Relaxed structures: Ia-3 Sc2O3(100) on P21 HfZrO4(001) [ferroelectric hafnia (100)]

1 cell of Sc2O3(100) on 4 of HfZrO4(001), with [010] along [100]; the film is strained by +2.8% and +2.4% in the plane and −2.4% along its normal. The learned potential PET-MAD placed the film on the substrate, for up to three pairs of terminations. DFT then relaxed up to 6 Å on each side of the interface, with the rest of the substrate held and the rest of the film rigid, and the same atoms of each slab alone.

The interface (32 Hf, 224 O, 64 Sc and 32 Zr atoms), relaxed in r2SCAN+rVV10:
352
Lattice="10.0787 0 0 0 10.1206 0 0 0 56" pbc="T T F"
O 5.006 1.251 7.017
O 10.046 1.251 7.017
O 5.006 6.311 7.017
O 10.046 6.311 7.017
O 2.551 3.938 7.192
O 7.59 3.938 7.192
O 2.551 8.998 7.192
O 7.59 8.998 7.192
Zr 3.819 2.526 7.975
Zr 8.859 2.526 7.975
Zr 3.819 7.587 7.975
Zr 8.859 7.587 7.975
Zr 1.22 0.051 8.125
Zr 6.26 0.051 8.125
Zr 1.22 5.111 8.125
Zr 6.26 5.111 8.125
O 2.286 1.614 8.828
O 7.326 1.614 8.828
O 2.286 6.674 8.828
O 7.326 6.674 8.828
O 4.958 3.786 9.098
O 9.998 3.786 9.098
O 4.958 8.847 9.098
O 9.998 8.847 9.098
O 4.916 1.265 9.621
O 9.955 1.265 9.621
O 4.916 6.325 9.621
O 9.955 6.325 9.621
O 2.312 4.186 9.946
O 7.351 4.186 9.946
O 2.312 9.246 9.946
O 7.351 9.246 9.946
Hf 1.201 2.529 10.553
Hf 6.24 2.529 10.553
Hf 1.201 7.589 10.553
Hf 6.24 7.589 10.553
Hf 3.86 0.02 10.87
Hf 8.899 0.02 10.87
Hf 3.86 5.081 10.87
Hf 8.899 5.081 10.87
O 2.828 1.747 11.446
O 7.867 1.747 11.446
O 2.828 6.807 11.446
O 7.867 6.807 11.446
O 0.189 3.791 11.855
O 5.228 3.791 11.855
O 0.189 8.852 11.855
O 5.228 8.852 11.855
O 0.182 1.266 12.172
O 5.221 1.266 12.172
O 0.182 6.327 12.172
O 5.221 6.327 12.172
O 2.894 4.362 12.659
O 7.934 4.362 12.659
O 2.894 9.422 12.659
O 7.934 9.422 12.659
Zr 3.859 2.51 13.189
Zr 8.898 2.51 13.189
Zr 3.859 7.57 13.189
Zr 8.898 7.57 13.189
Zr 1.175 5.04 13.519
Zr 6.215 5.04 13.519
Zr 1.175 10.1 13.519
Zr 6.215 10.1 13.519
O 2.14 1.832 14.05
O 7.179 1.832 14.05
O 2.14 6.892 14.05
O 7.179 6.892 14.05
O 4.842 3.784 14.593
O 9.881 3.784 14.593
O 4.842 8.844 14.593
O 9.881 8.844 14.593
O 4.833 1.252 14.762
O 9.872 1.252 14.762
O 4.833 6.313 14.762
O 9.872 6.313 14.762
O 2.173 4.335 15.288
O 7.212 4.335 15.288
O 2.173 9.395 15.288
O 7.212 9.395 15.288
Hf 1.164 2.516 15.81
Hf 6.203 2.516 15.81
Hf 1.164 7.576 15.81
Hf 6.203 7.576 15.81
Hf 3.871 5.046 16.145
Hf 8.91 5.046 16.145
Hf 3.871 10.106 16.145
Hf 8.91 10.106 16.145
O 2.862 1.805 16.667
O 7.901 1.805 16.667
O 2.862 6.865 16.667
O 7.901 6.865 16.667
O 0.202 3.782 17.193
O 5.241 3.782 17.193
O 0.202 8.843 17.193
O 5.241 8.843 17.193
O 0.193 1.254 17.363
O 5.232 1.254 17.363
O 0.193 6.314 17.363
O 5.232 6.314 17.363
O 2.895 4.362 17.905
O 7.935 4.362 17.905
O 2.895 9.422 17.905
O 7.935 9.422 17.905
Zr 3.86 2.51 18.436
Zr 8.899 2.51 18.436
Zr 3.86 7.57 18.436
Zr 8.899 7.57 18.436
Zr 1.176 5.04 18.766
Zr 6.216 5.04 18.766
Zr 1.176 10.1 18.766
Zr 6.216 10.1 18.766
O 2.141 1.832 19.297
O 7.18 1.832 19.297
O 2.141 6.892 19.297
O 7.18 6.892 19.297
O 4.843 3.784 19.84
O 9.882 3.784 19.84
O 4.843 8.844 19.84
O 9.882 8.844 19.84
O 4.834 1.252 20.009
O 9.873 1.252 20.009
O 4.834 6.313 20.009
O 9.873 6.313 20.009
O 2.174 4.335 20.535
O 7.213 4.335 20.535
O 2.174 9.395 20.535
O 7.213 9.395 20.535
Hf 1.165 2.516 21.057
Hf 6.204 2.516 21.057
Hf 1.165 7.576 21.057
Hf 6.204 7.576 21.057
Hf 3.872 5.046 21.392
Hf 8.912 5.046 21.392
Hf 3.872 10.106 21.392
Hf 8.912 10.106 21.392
O 2.863 1.805 21.914
O 7.902 1.805 21.914
O 2.863 6.865 21.914
O 7.902 6.865 21.914
O 0.186 3.781 22.396
O 5.245 3.807 22.403
O 0.172 8.824 22.393
O 5.249 8.863 22.386
O 0.215 1.241 22.619
O 5.186 1.28 22.712
O 0.185 6.294 22.709
O 5.221 6.328 22.671
O 2.851 4.296 23.137
O 2.85 9.319 23.099
O 7.944 4.361 23.157
O 7.932 9.42 23.175
Zr 8.916 2.511 23.689
Zr 3.856 7.591 23.694
Zr 8.885 7.563 23.713
Zr 3.828 2.568 23.759
Zr 6.282 0.088 24.027
Zr 6.28 5.095 24.001
Zr 1.182 10.05 23.961
Zr 1.153 4.969 24.056
O 7.215 1.885 24.601
O 2.264 6.661 24.642
O 7.232 6.882 24.619
O 2.314 1.546 24.665
O 4.897 8.953 24.903
O 10.041 3.627 24.973
O 4.971 3.847 24.978
O 9.953 8.791 24.971
O 9.894 1.167 25.223
O 4.868 6.406 25.424
O 9.908 6.184 25.542
O 4.953 1.352 25.579
O 2.371 3.958 25.756
O 7.386 4.298 25.785
O 2.247 9.124 25.751
O 7.266 9.377 25.843
Hf 1.136 2.391 26.409
Hf 6.258 2.738 26.431
Hf 1.205 7.497 26.353
Hf 6.175 7.776 26.357
Hf 3.745 5.125 26.532
Hf 3.81 10.085 26.523
Hf 8.993 10.108 26.591
Hf 8.756 5.041 26.959
O 7.65 1.595 27.284
O 2.588 1.262 27.424
O 2.466 6.383 27.371
O 7.489 6.738 27.529
O 9.834 8.425 27.466
O 4.891 8.772 27.47
O 0.107 3.735 27.552
O 5.159 4.185 27.582
O 0.067 1.129 27.786
O 7.935 4.327 28.669
Sc 8.848 2.462 28.891
Sc 8.803 7.702 29.196
Sc 1.456 0.681 29.331
Sc 6.162 5.443 29.281
O 4.771 6.702 29.881
O 0.061 6.607 30.046
O 9.524 9.3 30.02
O 2.792 1.918 30.109
O 7.572 1.808 30.203
O 5.354 9.711 30.214
O 0.124 1.847 30.4
O 7.44 6.743 30.397
O 2.277 9.369 30.411
O 5.377 4.255 30.614
Sc 3.885 0.41 31.169
Sc 5.867 8.136 31.168
Sc 0.96 8.14 31.279
Sc 8.751 0.491 31.377
Sc 3.985 5.594 31.353
Sc 1.634 2.796 31.469
Sc 6.546 2.889 31.505
Sc 8.92 5.637 31.462
O 0.074 4.13 32.17
O 2.475 6.931 32.18
O 7.503 9.129 32.215
O 5.055 1.825 32.283
O 2.807 4.175 32.536
O 7.483 4.525 32.543
O 5.2 6.487 32.618
O 0.135 9.61 32.599
O 2.344 1.41 32.68
O 9.85 6.856 32.739
O 4.744 9.19 32.721
O 7.767 1.75 32.857
Sc 1.325 5.508 33.345
Sc 6.256 0.365 33.395
Sc 3.783 2.58 33.743
Sc 8.826 3.329 33.743
Sc 3.784 7.683 33.719
Sc 8.807 8.42 33.722
Sc 1.26 0.415 34.101
Sc 6.313 5.51 34.073
O 9.823 1.766 34.735
O 4.785 4.144 34.737
O 7.822 6.836 34.737
O 2.785 9.211 34.736
O 5.202 1.411 34.865
O 0.153 4.512 34.863
O 2.376 6.465 34.862
O 7.406 9.568 34.865
O 2.469 1.833 35.25
O 7.511 4.087 35.248
O 5.098 6.892 35.249
O 0.061 9.145 35.248
Sc 3.786 0.428 36.126
Sc 8.824 0.426 36.127
Sc 0.912 2.96 36.126
Sc 5.952 2.963 36.127
Sc 3.784 5.491 36.129
Sc 8.823 5.491 36.125
Sc 1.618 8.018 36.127
Sc 6.657 8.018 36.127
O 7.508 1.833 37.003
O 2.471 4.086 37.007
O 0.06 6.891 37.005
O 5.101 9.146 37.005
O 0.161 1.411 37.389
O 5.193 4.514 37.39
O 7.418 6.465 37.392
O 2.367 9.569 37.388
O 4.784 1.769 37.518
O 9.822 4.144 37.516
O 2.785 6.835 37.516
O 7.824 9.21 37.518
Sc 6.304 0.428 38.178
Sc 1.264 5.489 38.18
Sc 8.821 2.594 38.529
Sc 3.785 3.323 38.529
Sc 8.823 7.654 38.53
Sc 3.784 8.383 38.529
Sc 1.264 0.43 38.879
Sc 6.305 5.489 38.879
O 2.783 1.775 39.542
O 7.824 4.151 39.541
O 4.784 6.826 39.54
O 9.824 9.204 39.542
O 7.416 1.405 39.667
O 2.366 4.507 39.67
O 0.163 6.471 39.671
O 5.192 9.572 39.668
O 0.058 1.831 40.054
O 5.1 4.085 40.053
O 7.508 6.893 40.055
O 2.472 9.147 40.054
Sc 3.784 0.43 40.93
Sc 8.824 0.431 40.934
Sc 1.617 2.957 40.932
Sc 6.657 2.958 40.932
Sc 3.785 5.486 40.933
Sc 8.826 5.489 40.931
Sc 0.913 8.023 40.933
Sc 5.951 8.021 40.931
O 5.099 1.831 41.81
O 0.062 4.085 41.81
O 2.468 6.893 41.808
O 7.511 9.146 41.812
O 2.379 1.405 42.197
O 7.406 4.508 42.194
O 5.2 6.471 42.194
O 0.154 9.575 42.195
O 7.824 1.774 42.321
O 2.785 4.15 42.323
O 9.823 6.829 42.323
O 4.782 9.204 42.322
Sc 6.282 0.413 42.986
Sc 1.269 5.499 42.961
Sc 3.786 2.587 43.32
Sc 8.793 3.343 43.323
Sc 3.792 7.659 43.337
Sc 8.798 8.336 43.314
Sc 1.243 0.39 43.695
Sc 6.375 5.548 43.664
O 4.843 4.162 44.246
O 7.868 6.825 44.341
O 2.761 9.212 44.346
O 0.138 4.517 44.383
O 2.41 6.456 44.449
O 7.389 9.547 44.429
O 5.126 1.386 44.529
O 9.799 1.735 44.501
O 7.528 4.071 44.811
O 5.133 6.926 44.834
O 0.025 9.1 44.846
O 2.425 1.785 44.88
Sc 8.656 0.308 45.634
Sc 0.858 3.116 45.56
Sc 6.013 3.055 45.64
Sc 3.911 5.483 45.64
Sc 3.662 0.433 45.729
Sc 1.503 7.901 45.71
Sc 6.788 7.828 45.909
Sc 8.794 5.479 45.966
O 7.327 1.713 46.435
O 2.481 4.097 46.362
O 0.274 6.667 46.619
O 5.132 9.058 46.81
O 5.091 4.316 46.928
O 7.347 6.34 46.915
O 9.95 4.009 47.036
O 2.364 9.389 47.01
O 2.976 6.713 47.126
O 7.807 9.341 47.108
O 4.516 1.516 47.409
Sc 6.344 0.457 47.491
Sc 1.348 5.219 47.675
Sc 3.649 8.311 47.844
Sc 3.673 3.362 47.852
O 2.512 4.355 49.016

The strained slab of Ia-3 Sc2O3(100) alone (96 O and 64 Sc atoms), relaxed in r2SCAN+rVV10:
160
Lattice="10.0787 0 0 0 10.1206 0 0 0 34.56" pbc="T T F"
O 10.037 1.482 6.789
Sc 8.858 2.468 7.943
Sc 8.896 7.645 7.967
Sc 1.118 0.621 8.134
Sc 6.205 5.378 8.313
O 8.025 4.309 8.424
O 4.753 6.62 8.705
O 9.566 9.245 8.685
O 2.604 1.839 8.77
O 0.1 6.57 8.802
O 7.459 1.514 8.894
O 5.206 9.61 8.898
O 7.427 6.896 9.018
O 2.188 9.3 9.197
O 10.067 1.744 9.437
O 5.227 4.131 9.379
Sc 3.758 0.361 9.841
Sc 5.776 8.124 9.91
Sc 8.871 5.413 10.09
Sc 0.961 8.058 10.092
Sc 8.647 0.362 10.172
Sc 1.608 2.719 10.247
Sc 6.545 2.789 10.168
Sc 3.893 5.526 10.167
O 0.039 4.052 10.932
O 5.025 1.766 10.997
O 2.44 6.856 10.96
O 7.423 9.036 10.978
O 2.752 4.103 11.312
O 7.418 4.463 11.29
O 2.328 1.32 11.425
O 5.156 6.407 11.381
O 0.065 9.505 11.362
O 9.781 6.748 11.47
O 4.676 9.136 11.465
O 7.713 1.681 11.569
Sc 6.177 0.299 12.143
Sc 1.227 5.447 12.113
Sc 3.754 2.5 12.482
Sc 8.766 3.253 12.491
Sc 3.745 7.619 12.491
Sc 8.755 8.303 12.472
Sc 1.203 0.339 12.848
Sc 6.264 5.427 12.826
O 9.764 1.688 13.488
O 4.725 4.065 13.49
O 7.762 6.757 13.49
O 2.725 9.133 13.489
O 5.142 1.333 13.618
O 0.093 4.434 13.616
O 2.317 6.387 13.615
O 7.346 9.49 13.618
O 2.409 1.755 14.003
O 7.452 4.009 14.001
O 5.038 6.813 14.002
O 0.002 9.067 14.001
Sc 8.765 0.348 14.88
Sc 3.727 0.35 14.879
Sc 0.852 2.882 14.879
Sc 5.893 2.885 14.88
Sc 3.725 5.413 14.882
Sc 8.764 5.412 14.878
Sc 1.558 7.94 14.88
Sc 6.597 7.94 14.88
O 7.448 1.755 15.756
O 2.412 4.008 15.76
O 0 6.813 15.758
O 5.041 9.067 15.758
O 0.101 1.333 16.142
O 5.134 4.436 16.143
O 7.359 6.387 16.145
O 2.308 9.491 16.142
O 4.725 1.69 16.271
O 9.762 4.066 16.27
O 2.725 6.757 16.269
O 7.765 9.132 16.271
Sc 6.245 0.35 16.932
Sc 1.204 5.411 16.933
Sc 8.761 2.516 17.282
Sc 3.725 3.245 17.282
Sc 8.764 7.576 17.283
Sc 3.724 8.305 17.282
Sc 1.205 0.352 17.632
Sc 6.245 5.411 17.633
O 2.723 1.697 18.295
O 7.765 4.073 18.294
O 4.724 6.748 18.293
O 9.765 9.126 18.295
O 7.356 1.327 18.42
O 2.307 4.429 18.423
O 0.103 6.393 18.424
O 5.133 9.494 18.421
O 10.077 1.753 18.807
O 5.041 4.007 18.806
O 7.449 6.815 18.808
O 2.413 9.069 18.807
Sc 3.725 0.352 19.683
Sc 8.764 0.353 19.687
Sc 1.558 2.879 19.686
Sc 6.598 2.88 19.685
Sc 3.725 5.408 19.686
Sc 8.766 5.411 19.685
Sc 0.854 7.945 19.686
Sc 5.892 7.943 19.684
O 5.04 1.753 20.563
O 0.002 4.007 20.563
O 2.409 6.815 20.562
O 7.451 9.068 20.565
O 2.319 1.327 20.95
O 7.347 4.43 20.947
O 5.141 6.393 20.947
O 0.094 9.497 20.948
O 7.765 1.696 21.074
O 2.726 4.072 21.076
O 9.764 6.751 21.076
O 4.723 9.126 21.075
Sc 6.222 0.335 21.739
Sc 1.209 5.421 21.714
Sc 3.726 2.509 22.073
Sc 8.734 3.265 22.076
Sc 3.732 7.581 22.09
Sc 8.738 8.258 22.067
Sc 1.184 0.311 22.448
Sc 6.316 5.47 22.417
O 4.784 4.084 22.999
O 0.079 4.439 23.136
O 7.809 6.747 23.094
O 2.701 9.134 23.099
O 2.351 6.377 23.202
O 7.329 9.469 23.182
O 5.066 1.308 23.283
O 9.739 1.656 23.254
O 2.366 1.707 23.633
O 7.469 3.993 23.564
O 5.073 6.848 23.588
O 10.044 9.021 23.599
Sc 0.798 3.038 24.313
Sc 8.596 0.23 24.387
Sc 5.954 2.977 24.393
Sc 3.852 5.405 24.393
Sc 3.602 0.355 24.482
Sc 1.443 7.822 24.463
Sc 8.734 5.401 24.719
Sc 6.729 7.75 24.662
O 2.421 4.019 25.115
O 7.267 1.635 25.188
O 0.215 6.589 25.372
O 5.073 8.98 25.563
O 5.032 4.238 25.681
O 7.287 6.262 25.668
O 9.891 3.931 25.79
O 2.304 9.311 25.763
O 2.917 6.635 25.879
O 7.747 9.262 25.861
Sc 6.285 0.379 26.245
O 4.457 1.438 26.162
Sc 1.289 5.141 26.428
Sc 3.613 3.284 26.605
Sc 3.589 8.232 26.597
O 2.452 4.277 27.769
